Relaxed point defects in Ag2Mo2O7 (P21/c)

Each is one defect in a periodic cell, named by the atoms that it adds and removes. Nearby atoms may have rearranged, and its site needn't be the most stable one. Unless it was free, the lattice is the bulk crystal's, which may come from another functional.

O in place of one Ag atom (Ag23Mo24O85, charge -3), loosely relaxed in r2SCAN:
132
Lattice="-8.8825 0 7.4154 -9.4169 0 -7.3644 0 -13.1524 0" pbc="T T T"
Mo -9.714 -1.736 -6.77
Ag -9.931 -5.33 -6.623
O -8.843 -12.716 -6.324
O -10.285 -8.253 -6.134
O -7.66 -4.955 -5.674
Mo -7.069 -6.492 -5.125
O -9.812 -2.025 -5.061
O -11.311 -5.954 -4.81
O -7.027 -1.05 -4.568
O -11.043 -12.533 -4.546
Mo -10.425 -8.18 -4.385
O -8.654 -7.136 -4.283
O -6.123 -8.44 -4.165
O -12.209 -8.291 -4.143
O -9.739 -9.623 -3.785
Ag -8.092 -3.009 -3.829
Ag -7.474 -10.28 -3.513
Ag -13.515 -10.036 -3.389
O -11.929 -3.398 -3.439
O -5.824 -3.459 -3.344
O -9.453 -4.734 -3.145
O -8.404 -12.364 -2.971
O -6.936 -5.988 -3.035
O -13.024 -5.915 -3.004
Ag -11.202 -1.179 -3.026
Ag -5.175 -1.174 -3.009
Mo -5.133 -4.98 -2.882
Mo -11.229 -4.899 -2.908
O -14.507 -12.121 -2.833
O -4.24 -7.188 -2.528
O -10.362 -7.09 -2.48
O -5.345 -11.947 -2.406
O -11.725 -11.111 -2.334
Mo -14.582 -6.614 -2.161
Mo -8.519 -6.628 -2.162
O -9.192 -1.656 -2.005
O -15.008 -1.557 -2.035
O -2.99 -1.531 -2.018
O -7.911 -8.166 -1.628
O -13.942 -8.146 -1.629
Mo -8.493 -0.114 -1.519
Mo -14.42 -0.014 -1.462
Mo -2.299 -0.033 -1.419
O -11.345 -4.862 -1.162
O -6.731 -0.721 -1.224
O -12.588 -0.457 -1.159
O -5.284 -5.046 -1.144
O -7.496 -11.306 -0.759
O -2.401 -5.698 -0.77
Mo -5.714 -11.65 -0.69
Mo -11.768 -11.437 -0.656
Ag -5.663 -7.839 -0.671
O -14.577 -5.64 -0.719
O -8.482 -5.643 -0.742
O -16.007 -12.546 -0.604
O -10.048 -12.487 -0.633
Ag -11.695 -7.845 -0.649
O -1.252 -11.329 -0.455
O -13.557 -11.328 -0.358
O -5.07 -10.064 -0.369
O -3.676 -12.492 -0.347
Ag -3.299 -3.562 -0.261
O -17.099 -10.054 -0.162
Ag -15.535 -3.553 -0.245
Ag -9.542 -3.523 -0.205
O -0.981 -3.174 -0.127
O -11.085 -10.001 0.079
O -13.238 -3.099 0.13
Ag -8.733 -9.66 0.257
Ag -14.862 -9.597 0.293
Ag -2.741 -9.622 0.287
O -7.373 -3.04 0.254
O -4.831 -2.117 0.356
O -16.798 -1.843 0.372
O -10.807 -1.789 0.523
O -1.964 -0.696 0.561
O -14.315 -0.611 0.637
O -8.37 -0.572 0.609
Mo -6.448 -1.599 0.735
O -3.781 -7.444 0.816
Ag -12.691 -5.326 0.761
Ag -6.621 -5.177 0.796
Mo -12.575 -1.619 0.776
O -5.897 -12.702 0.892
O -15.952 -7.487 0.87
O -9.82 -7.485 0.854
O -11.722 -12.64 1.244
O -13.09 -8.157 1.26
O -6.973 -8.194 1.251
Mo -15.947 -13.141 1.475
Mo -9.859 -13.074 1.507
O -10.495 -4.98 1.742
O -4.364 -4.93 1.737
Mo -3.023 -12.692 1.818
O -3.66 -11.033 1.899
O -9.234 -11.516 2.018
O -15.349 -11.61 2.082
Mo -3.736 -6.475 2.245
Mo -9.846 -6.505 2.279
O -12.705 -1.811 2.505
O -6.615 -1.642 2.5
O -14.108 -6.008 2.633
O -8.008 -5.984 2.613
O -3.988 -0.679 2.701
Ag -6.829 -11.936 2.865
O -9.85 -0.9 2.94
Ag -13.061 -11.939 2.999
Mo -13.237 -8.206 3.009
Mo -7.106 -8.176 2.996
O -11.414 -7.191 3.129
O -5.313 -7.138 3.114
O -8.88 -8.387 3.243
Ag -4.77 -2.87 3.424
O -12.516 -9.702 3.484
O -6.415 -9.672 3.513
Ag -10.913 -2.961 3.649
Ag -10.131 -10.189 3.914
O -8.646 -3.467 4.048
O -12.243 -4.776 4.293
O -6.147 -4.725 4.272
O -9.711 -6.014 4.384
Ag -7.902 -1.167 4.358
Mo -7.912 -4.968 4.509
O -11.197 -12.126 4.61
O -8.258 -11.473 4.902
O -7 -7.144 4.889
Mo -11.281 -6.694 5.227
O -10.666 -8.225 5.787
O -9.292 -0.539 6.126
O -8.041 -5.041 6.25
Mo -8.389 -11.555 6.644
Ag -8.414 -7.859 6.748

O in place of one Ag atom (Ag23Mo24O85, charge -2, atomic moments summing to 0.9 μB), loosely relaxed in r2SCAN:
132
Lattice="-8.8825 0 7.4154 -9.4169 0 -7.3644 0 -13.1524 0" pbc="T T T"
Mo -9.69 -1.735 -6.787
Ag -9.941 -5.311 -6.61
O -8.825 -12.711 -6.321
O -10.292 -8.308 -6.147
O -7.664 -4.967 -5.676
Mo -7.069 -6.5 -5.12
O -9.803 -2.031 -5.081
O -11.32 -6.008 -4.828
O -7.012 -1.055 -4.591
O -11.042 -12.504 -4.53
Mo -10.411 -8.216 -4.404
O -8.662 -7.158 -4.288
O -6.126 -8.445 -4.152
O -12.21 -8.355 -4.141
O -9.723 -9.658 -3.82
Ag -8.099 -3.005 -3.781
Ag -13.452 -10.089 -3.556
Ag -7.433 -10.301 -3.476
O -11.963 -3.443 -3.471
O -5.831 -3.466 -3.344
O -9.474 -4.752 -3.16
O -8.42 -12.373 -2.973
O -13.027 -5.971 -3.025
O -6.948 -5.993 -3.034
Ag -11.239 -1.232 -3.039
Ag -5.186 -1.189 -3.017
O -14.447 -12.015 -2.851
Mo -5.143 -4.986 -2.872
Mo -11.246 -4.933 -2.918
O -4.257 -7.174 -2.515
O -10.373 -7.112 -2.489
O -5.33 -11.934 -2.381
O -11.671 -11.045 -2.297
Mo -14.573 -6.68 -2.174
Mo -8.536 -6.637 -2.165
O -15.009 -1.462 -2.094
O -9.201 -1.66 -2.008
O -3.012 -1.484 -1.989
O -13.936 -8.23 -1.68
O -7.927 -8.172 -1.624
Mo -14.398 -13.102 -1.481
Mo -8.506 -0.121 -1.52
Mo -2.303 -13.148 -1.402
O -11.364 -4.882 -1.178
O -6.735 -0.7 -1.227
O -12.583 -0.429 -1.193
O -5.298 -5.038 -1.136
O -7.51 -11.261 -0.778
O -8.504 -5.645 -0.75
Mo -5.74 -11.612 -0.674
Ag -5.695 -7.805 -0.668
O -14.552 -5.719 -0.728
O -2.415 -5.692 -0.747
O -15.995 -12.517 -0.613
O -10.044 -12.484 -0.625
Mo -11.746 -11.416 -0.628
Ag -11.697 -7.856 -0.642
O -13.542 -11.305 -0.363
O -1.244 -11.294 -0.412
O -3.636 -12.398 -0.311
O -5.079 -10.026 -0.346
O -17.084 -10.035 -0.158
Ag -15.527 -3.597 -0.226
Ag -3.311 -3.557 -0.241
Ag -9.539 -3.544 -0.172
O -0.97 -3.161 -0.152
O -11.079 -9.997 0.147
Ag -2.776 -9.645 0.103
O -13.251 -3.083 0.092
Ag -14.847 -9.587 0.311
Ag -8.74 -9.635 0.253
O -7.331 -3.039 0.258
O -16.785 -1.845 0.349
O -4.806 -2.068 0.361
O -10.812 -1.8 0.52
O -1.979 -0.705 0.596
O -14.304 -0.588 0.597
O -8.371 -0.581 0.615
Mo -6.435 -1.582 0.723
O -3.783 -7.505 0.809
Ag -12.7 -5.309 0.768
Ag -6.65 -5.194 0.799
Mo -12.579 -1.618 0.766
O -5.9 -12.654 0.887
O -15.949 -7.499 0.879
O -9.84 -7.461 0.868
O -11.72 -12.657 1.248
O -7.006 -8.186 1.241
O -13.093 -8.161 1.271
Mo -15.928 -13.133 1.465
Mo -9.857 -13.102 1.52
O -4.367 -4.976 1.709
Mo -2.956 -12.668 1.79
O -10.498 -4.966 1.779
O -3.557 -10.887 1.86
O -9.235 -11.547 2.043
O -15.324 -11.613 2.093
Mo -3.741 -6.515 2.226
Mo -9.86 -6.499 2.302
O -12.727 -1.831 2.49
O -6.583 -1.599 2.492
O -14.109 -6.016 2.635
O -8.014 -5.993 2.638
O -3.956 -0.583 2.686
Ag -6.877 -11.953 2.905
Ag -13.055 -11.936 3.013
Mo -13.242 -8.204 3.02
Mo -7.122 -8.191 2.986
O -9.855 -0.933 2.952
O -5.321 -7.171 3.098
O -8.893 -8.394 3.247
O -11.422 -7.187 3.153
Ag -4.794 -2.884 3.439
O -12.516 -9.696 3.503
O -6.422 -9.694 3.479
Ag -10.925 -2.96 3.687
Ag -10.152 -10.185 3.867
O -8.633 -3.481 4.09
O -12.248 -4.779 4.315
O -6.138 -4.755 4.284
O -9.713 -6.035 4.424
Ag -7.901 -1.186 4.364
Mo -7.901 -4.989 4.531
O -11.201 -12.106 4.618
O -8.274 -11.45 4.919
O -6.999 -7.177 4.886
Mo -11.298 -6.687 5.25
O -10.736 -8.242 5.831
O -9.31 -0.504 6.147
O -8.018 -5.076 6.274
Mo -8.375 -11.533 6.658
Ag -8.417 -7.839 6.752

O in place of one Mo atom (Ag24Mo23O85, charge -2), loosely relaxed in r2SCAN:
132
Lattice="-8.8825 0 7.4154 -9.4169 0 -7.3644 0 -13.1524 0" pbc="T T T"
Ag -9.842 -5.366 -6.735
Mo -9.877 -1.648 -6.475
O -10.279 -8.069 -6.24
O -9.011 -12.644 -6.081
O -7.607 -4.998 -5.801
Mo -6.999 -6.506 -5.221
O -11.314 -5.973 -4.84
O -10.062 -1.628 -4.729
Mo -10.386 -8.187 -4.495
O -8.585 -7.15 -4.373
O -7.14 -0.948 -4.355
Ag -10.302 -11.96 -4.24
O -12.151 -8.437 -4.224
O -6.045 -8.423 -4.22
O -9.614 -9.69 -4.121
Ag -8.149 -2.96 -3.758
O -5.81 -3.489 -3.463
Ag -7.38 -10.177 -3.426
Ag -13.549 -10.136 -3.399
O -11.957 -3.457 -3.34
O -9.451 -4.735 -3.19
O -13.026 -5.989 -3.117
O -6.885 -5.989 -3.118
Mo -11.221 -4.974 -2.959
Mo -5.078 -4.976 -2.975
O -14.482 -12.148 -2.934
Ag -5.224 -1.24 -2.923
O -8.51 -12.186 -2.751
Ag -11.316 -1.191 -2.758
O -11.701 -11.039 -2.68
O -10.279 -7.172 -2.624
O -4.193 -7.159 -2.571
O -5.557 -11.479 -2.416
Mo -8.455 -6.671 -2.271
Mo -14.603 -6.613 -2.241
O -9.046 -1.637 -1.879
O -2.987 -1.626 -1.943
O -15.301 -1.347 -1.832
O -7.817 -8.199 -1.729
O -13.96 -8.141 -1.693
O -11.44 -10.855 -1.371
Mo -2.324 -0.097 -1.384
Mo -14.375 -12.902 -1.326
Mo -8.465 -0.07 -1.322
O -11.367 -5.106 -1.213
O -5.219 -4.985 -1.23
O -10.748 -9.728 -1.116
O -12.745 -0.626 -1.053
O -6.564 -0.523 -1.071
O -8.478 -5.692 -0.84
O -2.328 -5.661 -0.843
O -14.596 -5.602 -0.84
Mo -5.681 -11.558 -0.668
Ag -5.581 -7.861 -0.719
Ag -11.772 -7.722 -0.707
O -3.908 -12.565 -0.547
O -13.984 -11.389 -0.462
Ag -15.583 -3.289 -0.509
O -16.23 -12.597 -0.424
O -9.934 -12.606 -0.444
O -1.384 -11.42 -0.41
O -7.44 -11.31 -0.402
Ag -9.533 -3.549 -0.231
Ag -3.451 -3.521 -0.213
O -4.959 -10.063 -0.129
O -17.274 -10.029 -0.052
Ag -8.823 -9.659 0.161
Ag -2.644 -9.646 0.24
O -7.206 -3.152 0.233
O -13.326 -3.115 0.204
Ag -14.907 -9.582 0.257
O -1.169 -3.163 0.385
O -10.855 -1.865 0.591
O -4.751 -1.783 0.558
Ag -6.592 -5.354 0.657
Ag -12.722 -5.28 0.72
O -17.002 -1.891 0.738
O -2.244 -0.651 0.696
O -8.214 -0.595 0.74
O -9.845 -7.611 0.783
O -15.858 -7.532 0.791
O -3.702 -7.521 0.767
Mo -12.623 -1.639 0.831
Mo -6.546 -1.649 0.828
O -14.43 -0.621 0.824
O -12.993 -8.269 1.218
O -6.972 -8.301 1.167
O -5.605 -12.575 1.263
O -11.744 -12.771 1.533
Mo -16.001 -13.117 1.613
Mo -3.798 -13.122 1.57
Mo -9.96 -13.021 1.576
O -10.419 -5.051 1.592
O -4.347 -4.992 1.576
O -3.089 -11.606 2.102
O -9.307 -11.475 2.095
O -15.428 -11.573 2.188
Mo -9.811 -6.565 2.176
Mo -3.727 -6.493 2.166
O -7.97 -6.078 2.481
O -14.038 -6.03 2.548
O -12.789 -1.843 2.571
O -6.594 -1.775 2.563
Mo -7.08 -8.218 2.908
Mo -13.16 -8.231 2.961
O -5.313 -7.167 3.008
O -3.742 -0.968 2.977
O -9.701 -0.924 2.966
Ag -13.159 -11.954 3.122
Ag -7.059 -11.962 3.074
O -11.379 -7.19 3.064
O -8.835 -8.45 3.188
O -12.449 -9.713 3.515
O -6.319 -9.682 3.476
Ag -10.886 -2.906 3.59
O -8.615 -3.493 3.807
Ag -10.142 -10.191 4.021
Ag -4.868 -2.791 4.003
O -6.123 -4.761 4.121
O -12.189 -4.758 4.197
O -9.664 -6.01 4.273
Mo -7.899 -4.958 4.376
Ag -7.911 -1.193 4.5
O -11.201 -12.254 4.612
O -7.018 -7.129 4.809
O -8.348 -11.501 5.019
Mo -11.236 -6.658 5.159
O -10.62 -8.195 5.699
O -8.027 -4.866 6.114
O -9.408 -0.648 6.373
Ag -8.347 -7.85 6.637
Mo -8.456 -11.571 6.773

O in place of one Mo atom (Ag24Mo23O85, charge -4, atomic moments summing to 1.8 μB), loosely relaxed in r2SCAN:
132
Lattice="-8.8825 0 7.4154 -9.4169 0 -7.3644 0 -13.1524 0" pbc="T T T"
Ag -9.908 -5.172 -6.631
Mo -9.646 -1.485 -6.543
O -9.235 -12.633 -6.431
O -10.196 -8.134 -6.105
O -7.818 -4.924 -5.56
O -6.68 -13.12 -4.972
Mo -6.986 -6.389 -5.03
O -11.281 -6 -4.751
O -9.795 -1.56 -4.774
Ag -10.36 -11.897 -4.547
Ag -7.573 -10.828 -4.384
Mo -10.318 -8.172 -4.364
O -6.821 -0.958 -4.224
O -12.098 -8.407 -4.122
O -8.575 -7.148 -4.144
O -5.949 -8.129 -4.033
O -9.614 -9.696 -3.916
Ag -8.161 -3.047 -3.929
Ag -13.478 -10.189 -3.532
O -11.935 -3.459 -3.414
O -5.927 -3.389 -3.298
O -9.459 -4.74 -3.07
O -8.475 -12.355 -2.964
O -13.013 -5.969 -3.025
Ag -11.294 -1.205 -3.021
O -14.446 -12.283 -2.877
O -6.906 -5.908 -2.877
Mo -11.225 -4.952 -2.874
Mo -5.12 -4.859 -2.767
Ag -5.004 -1.354 -2.845
O -5.587 -11.56 -2.602
O -11.578 -11.474 -2.614
O -10.322 -7.145 -2.451
O -4.269 -6.883 -2.161
Mo -14.594 -6.584 -2.17
Mo -8.477 -6.628 -2.08
O -8.991 -1.704 -1.98
O -2.927 -1.715 -1.992
O -15.141 -1.631 -1.926
O -13.957 -8.148 -1.684
O -7.87 -8.133 -1.481
Mo -8.415 -0.135 -1.5
Mo -2.326 -0.131 -1.519
Mo -14.61 -0.046 -1.363
O -6.567 -0.599 -1.175
O -12.531 -0.497 -1.213
O -11.4 -4.957 -1.138
O -5.239 -4.72 -1.025
Mo -11.772 -11.595 -0.875
Mo -5.706 -11.573 -0.857
O -2.195 -5.63 -0.778
O -9.956 -12.583 -0.671
O -3.972 -12.628 -0.702
O -16.12 -12.462 -0.733
O -1.514 -11.349 -0.681
Ag -11.656 -7.883 -0.695
O -14.552 -5.637 -0.722
O -8.546 -5.614 -0.667
O -7.472 -11.364 -0.604
O -13.509 -11.292 -0.63
Ag -15.181 -9.662 -0.591
Ag -5.648 -7.831 -0.578
O -11.031 -10.123 -0.274
O -5.003 -10.071 -0.332
Ag -15.533 -3.582 -0.155
O -17.371 -10.042 -0.069
Ag -9.584 -3.56 -0.077
Ag -3.305 -3.57 -0.034
O -13.234 -3.148 0.158
Ag -8.787 -9.657 0.277
Ag -2.673 -9.623 0.26
O -7.241 -3.123 0.309
O -1.132 -2.921 0.287
O -16.903 -1.974 0.526
O -4.765 -1.835 0.503
O -10.793 -1.742 0.496
O -14.171 -0.542 0.528
O -8.27 -0.603 0.595
O -2.25 -0.568 0.591
Mo -12.635 -1.599 0.69
Ag -12.678 -5.446 0.849
Ag -6.614 -5.349 0.808
Mo -6.526 -1.612 0.783
O -3.673 -7.554 0.857
O -9.855 -7.596 0.961
O -15.895 -7.386 0.972
O -5.657 -12.593 1.099
O -11.648 -12.53 1.14
O -13.04 -8.096 1.084
O -6.963 -8.365 1.306
Mo -3.801 -13.086 1.413
Mo -9.878 -13.093 1.454
O -14.718 -10.381 1.722
O -4.312 -5.014 1.707
O -10.448 -5.004 1.782
O -3.226 -11.504 1.933
O -9.17 -11.577 1.988
Mo -3.693 -6.542 2.269
Mo -13.692 -9.066 2.393
Mo -9.889 -6.565 2.368
O -12.713 -1.656 2.468
O -6.628 -1.609 2.532
O -7.956 -6.108 2.614
O -14.192 -5.671 2.639
O -3.776 -0.925 2.836
Ag -13.207 -12.231 2.92
O -9.831 -0.935 2.876
Mo -7.112 -8.217 3.047
Ag -6.958 -11.941 3.124
O -5.278 -7.208 3.09
O -12.419 -9.839 3.33
O -8.857 -8.464 3.325
O -11.376 -7.149 3.255
Ag -10.912 -3.015 3.382
Ag -4.839 -2.963 3.614
O -6.376 -9.667 3.687
Ag -10.233 -10.224 3.907
O -8.586 -3.476 3.881
O -6.116 -4.819 4.216
O -12.264 -4.627 4.319
O -11.298 -12.366 4.43
O -9.615 -6.01 4.419
Ag -7.963 -1.235 4.426
Mo -7.935 -4.971 4.476
O -8.409 -11.513 4.934
O -7.005 -7.14 4.927
Mo -11.351 -6.708 5.276
O -10.731 -8.24 5.828
O -7.981 -4.843 6.218
O -9.391 -0.59 6.162
Mo -8.586 -11.57 6.712
Ag -8.376 -7.735 6.779

O in place of one Mo atom (Ag24Mo23O85, charge -6), loosely relaxed in r2SCAN:
132
Lattice="-8.8825 0 7.4154 -9.4169 0 -7.3644 0 -13.1524 0" pbc="T T T"
Ag -9.858 -5.133 -6.657
O -9.269 -12.648 -6.472
Mo -9.693 -1.486 -6.546
O -10.163 -8.071 -6.17
O -7.759 -4.907 -5.572
Mo -6.944 -6.405 -5.095
O -11.256 -5.969 -4.794
O -9.834 -1.582 -4.789
Ag -10.33 -11.922 -4.537
Ag -7.568 -11.121 -4.487
Mo -10.273 -8.151 -4.429
O -6.848 -0.123 -4.426
O -12.057 -8.391 -4.182
O -8.55 -7.111 -4.194
O -5.978 -8.128 -4.107
O -9.56 -9.669 -4.028
Ag -8.058 -2.969 -3.964
Ag -13.46 -10.189 -3.514
O -5.779 -3.45 -3.506
O -11.934 -3.467 -3.443
O -7.214 -0.913 -3.268
O -12.969 -5.996 -3.055
O -9.429 -4.703 -3.119
O -14.469 -12.291 -2.865
O -6.861 -5.893 -2.931
Mo -11.186 -4.945 -2.916
Mo -5.047 -4.889 -2.858
Ag -11.26 -1.224 -2.94
O -8.746 -12.111 -2.762
Ag -5.074 -1.457 -2.689
O -11.608 -11.446 -2.612
O -5.589 -11.405 -2.455
O -10.286 -7.128 -2.495
O -4.232 -6.897 -2.19
Mo -14.557 -6.605 -2.213
Mo -8.437 -6.6 -2.136
O -9.126 -1.709 -1.855
O -2.981 -1.712 -1.947
O -15.13 -1.65 -1.917
O -13.958 -8.187 -1.735
Mo -8.345 -0.168 -1.572
O -7.841 -8.103 -1.525
Mo -2.392 -0.104 -1.516
Mo -14.614 -0.057 -1.351
O -11.362 -4.959 -1.176
O -12.589 -0.52 -1.211
O -5.21 -4.639 -1.121
O -6.462 -0.515 -0.955
Mo -11.756 -11.621 -0.876
O -16.173 -12.487 -0.767
O -14.513 -5.673 -0.761
O -2.149 -5.624 -0.819
Mo -5.733 -11.535 -0.741
O -1.53 -11.342 -0.714
Ag -11.621 -7.873 -0.729
O -8.503 -5.58 -0.722
O -10.048 -12.635 -0.641
O -3.972 -12.576 -0.622
O -13.523 -11.35 -0.628
Ag -5.611 -7.858 -0.649
O -7.502 -11.356 -0.502
Ag -15.132 -9.67 -0.498
O -11.078 -10.12 -0.255
Ag -15.541 -3.575 -0.172
O -17.365 -10.066 -0.082
O -5.026 -10.051 -0.12
Ag -9.554 -3.506 -0.136
Ag -3.344 -3.522 -0.097
O -13.29 -3.173 0.141
Ag -2.682 -9.638 0.229
Ag -8.825 -9.669 0.27
O -1.184 -2.93 0.275
O -7.224 -3.104 0.398
O -16.968 -1.998 0.471
O -10.867 -1.78 0.493
O -8.315 -0.608 0.548
O -4.768 -1.807 0.648
O -14.233 -0.556 0.562
O -2.26 -0.576 0.607
Ag -6.564 -5.337 0.732
Mo -12.698 -1.618 0.711
O -3.624 -7.534 0.806
Ag -12.621 -5.405 0.804
Mo -6.544 -1.558 0.841
O -9.808 -7.578 0.91
O -15.915 -7.368 0.886
O -12.996 -8.157 1.064
O -11.72 -12.56 1.181
O -6.947 -8.305 1.24
O -5.604 -12.536 1.257
Mo -9.94 -13.086 1.406
Mo -3.77 -13.06 1.487
O -14.64 -10.434 1.745
O -10.399 -4.997 1.742
O -4.297 -5.017 1.666
O -9.224 -11.576 1.976
O -3.135 -11.484 1.97
Mo -3.657 -6.538 2.226
Mo -9.844 -6.557 2.327
Mo -13.666 -9.093 2.401
O -12.736 -1.736 2.471
O -7.916 -6.092 2.569
O -14.13 -5.734 2.551
O -6.706 -1.491 2.596
O -9.854 -0.97 2.814
Ag -13.503 -12.449 2.938
O -3.708 -0.893 2.917
Mo -7.08 -8.209 2.981
O -5.239 -7.213 3.042
Ag -7.002 -11.959 3.154
O -11.329 -7.147 3.21
O -8.822 -8.465 3.268
O -12.412 -9.775 3.412
Ag -10.896 -2.993 3.373
O -6.34 -9.674 3.577
Ag -4.833 -2.911 3.614
Ag -10.245 -10.272 3.842
O -8.54 -3.487 3.849
O -6.066 -4.824 4.179
O -12.168 -4.693 4.254
O -11.418 -12.395 4.406
O -9.565 -6.017 4.38
Mo -7.885 -4.978 4.44
Ag -8.04 -1.22 4.441
O -8.45 -11.481 4.897
O -6.976 -7.146 4.87
Mo -11.311 -6.695 5.234
O -10.682 -8.224 5.788
O -9.447 -0.574 6.12
O -7.934 -4.851 6.185
Mo -8.593 -11.589 6.686
Ag -8.354 -7.787 6.685

O in place of one Mo atom (Ag24Mo23O85, charge -3, atomic moments summing to 0.8 μB), loosely relaxed in r2SCAN:
132
Lattice="-8.8825 0 7.4154 -9.4169 0 -7.3644 0 -13.1524 0" pbc="T T T"
Ag -9.938 -5.205 -6.631
Mo -9.7 -1.49 -6.504
O -9.221 -12.639 -6.411
O -10.236 -8.149 -6.074
O -7.848 -4.931 -5.561
O -6.742 -13.138 -5.13
Mo -7.02 -6.409 -5.045
O -11.298 -5.99 -4.724
O -9.893 -1.535 -4.72
Ag -10.332 -11.818 -4.639
O -6.794 -1.001 -4.398
Ag -7.544 -10.772 -4.341
Mo -10.346 -8.172 -4.332
O -12.126 -8.403 -4.085
O -5.99 -8.146 -4.058
O -8.596 -7.152 -4.15
Ag -8.188 -3.06 -3.953
O -9.63 -9.689 -3.867
Ag -13.47 -10.194 -3.475
O -5.948 -3.375 -3.368
O -11.942 -3.394 -3.325
O -9.487 -4.742 -3.056
O -8.404 -12.423 -3.002
O -13.022 -5.945 -3.001
Ag -11.323 -1.137 -3.02
O -14.481 -12.31 -2.915
O -6.928 -5.9 -2.903
Mo -11.252 -4.924 -2.841
Mo -5.143 -4.843 -2.82
Ag -5.018 -1.367 -2.833
O -11.491 -11.714 -2.667
O -5.556 -11.62 -2.622
O -10.324 -7.148 -2.429
O -4.274 -6.869 -2.186
Mo -14.618 -6.568 -2.141
Mo -8.482 -6.628 -2.08
O -9.01 -1.735 -1.988
O -2.914 -1.721 -1.993
O -15.199 -1.633 -1.913
O -13.981 -8.129 -1.656
O -7.85 -8.129 -1.491
Mo -8.376 -0.177 -1.53
Mo -2.323 -0.142 -1.5
Mo -14.643 -0.05 -1.392
O -12.545 -0.608 -1.269
O -6.551 -0.649 -1.192
O -11.398 -4.961 -1.106
O -5.264 -4.692 -1.076
Mo -11.708 -11.614 -0.913
Mo -5.694 -11.583 -0.88
O -2.217 -5.581 -0.809
O -9.912 -12.61 -0.691
O -3.965 -12.638 -0.691
O -16.108 -12.456 -0.715
O -13.45 -11.309 -0.732
Ag -11.666 -7.84 -0.682
O -14.565 -5.613 -0.697
O -8.533 -5.619 -0.663
O -7.461 -11.388 -0.646
O -1.519 -11.334 -0.639
Ag -5.64 -7.815 -0.597
O -10.978 -10.093 -0.477
Ag -15.126 -9.658 -0.461
O -5.001 -10.071 -0.382
O -17.362 -10.046 -0.066
Ag -15.576 -3.608 -0.067
Ag -9.554 -3.577 -0.073
Ag -3.336 -3.584 -0.1
Ag -2.698 -9.597 0.248
Ag -8.748 -9.64 0.254
O -13.262 -3.177 0.251
O -7.225 -3.132 0.308
O -1.18 -2.927 0.345
O -10.788 -1.77 0.493
O -4.741 -1.846 0.519
O -14.097 -0.496 0.488
O -16.953 -1.99 0.585
O -8.247 -0.615 0.594
O -2.249 -0.547 0.61
Mo -12.605 -1.634 0.705
Ag -6.599 -5.356 0.798
Mo -6.505 -1.63 0.794
O -3.69 -7.546 0.882
O -15.935 -7.398 0.949
Ag -12.659 -5.495 0.883
O -9.84 -7.602 0.963
O -5.666 -12.604 1.082
O -11.604 -12.479 1.051
O -13.002 -8.159 1.112
O -6.938 -8.38 1.323
Mo -9.828 -13.061 1.42
Mo -3.814 -13.075 1.425
O -4.325 -5.006 1.714
O -14.642 -10.453 1.775
O -10.416 -4.997 1.765
O -3.262 -11.492 1.945
O -9.131 -11.549 1.968
Mo -3.707 -6.528 2.29
Mo -13.67 -9.084 2.445
Mo -9.866 -6.557 2.361
O -12.697 -1.601 2.478
O -6.617 -1.633 2.54
O -7.944 -6.102 2.616
O -14.216 -5.697 2.62
O -9.836 -0.896 2.845
O -3.763 -0.919 2.847
Ag -13.12 -12.242 2.922
Ag -6.976 -11.896 3.122
Mo -7.105 -8.206 3.059
O -5.291 -7.187 3.12
O -11.374 -7.122 3.244
O -8.855 -8.45 3.329
O -12.415 -9.793 3.445
Ag -10.891 -3.004 3.398
Ag -4.848 -2.964 3.618
O -6.379 -9.652 3.717
O -8.584 -3.453 3.871
Ag -10.217 -10.192 3.982
O -6.123 -4.799 4.231
O -12.289 -4.606 4.269
O -9.619 -5.981 4.409
Ag -7.991 -1.2 4.411
O -11.261 -12.363 4.455
Mo -7.94 -4.947 4.484
O -8.431 -11.552 4.958
O -7.023 -7.111 4.956
Mo -11.36 -6.684 5.254
O -10.727 -8.203 5.83
O -8.001 -4.798 6.224
O -9.396 -0.61 6.209
Mo -8.601 -11.57 6.739
Ag -8.413 -7.744 6.785
